Relaxed point defects in NiWO4 (P2/c)

Each is one defect in a periodic cell, named by the atoms that it adds and removes. Nearby atoms may have rearranged, and its site needn't be the most stable one. Unless it was free, the lattice is the bulk crystal's, which may come from another functional.

One O vacancy (Ni16O63W16), relaxed in r2SCAN:
95
Lattice="-9.1662 -5.661 -0.0103 18.3324 0 0.0206 0.0163 5.661 9.8051" pbc="T T T"
O -3.312 -3.453 0.344
O 1.27 -3.447 0.345
O 5.856 -3.434 0.351
O 10.256 -0.76 0.456
O 1.102 -0.662 0.485
O 5.685 -0.689 0.484
O 14.847 -0.684 0.483
Ni -0.001 -4.785 1.227
Ni 4.59 -4.762 1.23
Ni 9.173 -4.765 1.234
W -2.305 -1.816 1.226
W 2.279 -1.805 1.237
W 6.877 -1.81 1.241
W 11.491 -1.808 1.233
Ni -4.577 -4.779 1.25
O -1.122 -0.725 2.008
O 3.475 -0.701 2.005
O 8.066 -0.686 1.999
O 12.667 -0.688 1.996
O -5.898 -3.452 2.071
O -1.284 -3.46 2.116
O 3.302 -3.444 2.124
O 7.892 -3.443 2.122
O -3.319 -2.229 2.79
O 1.268 -2.216 2.794
O 5.866 -2.211 2.803
O 10.429 -2.229 2.759
O 1.099 0.703 2.904
O 5.688 0.684 2.944
O 10.278 0.688 2.928
O 14.857 0.693 2.937
Ni -4.572 -0.885 3.68
Ni -0.005 -0.881 3.674
Ni 4.58 -0.888 3.695
Ni 9.171 -0.882 3.689
W 2.276 1.818 3.686
W 6.881 1.812 3.692
W 11.462 1.816 3.698
W 16.046 1.817 3.696
O -1.1 0.695 4.436
O 3.477 0.704 4.433
O 8.07 0.694 4.457
O 12.651 0.692 4.453
O -5.874 -2.201 4.551
O -1.281 -2.211 4.567
O 3.293 -2.206 4.569
O 7.892 -2.208 4.578
O 1.269 2.225 5.239
O 5.864 2.22 5.257
O 10.453 2.219 5.265
O 15.035 2.218 5.261
O -3.48 -0.685 5.374
O 1.1 -0.668 5.363
O 5.688 -0.687 5.386
O 10.272 -0.679 5.392
W -6.87 -1.798 6.129
W -2.293 -1.809 6.131
W 2.28 -1.787 6.137
W 6.88 -1.806 6.142
Ni -0.004 0.895 6.131
Ni 4.587 0.896 6.135
Ni 13.756 0.893 6.147
Ni 9.17 0.9 6.159
O -5.691 -0.67 6.898
O -1.103 -0.682 6.885
O 3.476 -0.667 6.891
O 8.066 -0.685 6.908
O -1.278 2.215 7.018
O 3.305 2.227 7.018
O 7.891 2.225 7.032
O 12.517 2.264 7.016
O 15.036 3.449 7.715
O 1.283 3.459 7.698
O 5.869 3.457 7.711
O 10.453 3.454 7.703
O -3.489 0.696 7.837
O 1.107 0.701 7.825
O 5.697 0.701 7.83
O 10.253 0.731 7.881
W -2.283 1.812 8.585
W 2.299 1.817 8.586
W 6.886 1.815 8.596
W 11.54 1.8 8.556
Ni 0.006 4.79 8.594
Ni 4.591 4.773 8.607
Ni 9.169 4.771 8.579
Ni 13.762 4.779 8.591
O -1.094 0.688 9.34
O 3.483 0.691 9.345
O -5.703 0.698 9.426
O 8.077 0.707 9.371
O -1.271 3.444 9.468
O 7.909 3.443 9.485
O 12.481 3.428 9.467
O 3.306 3.45 9.475
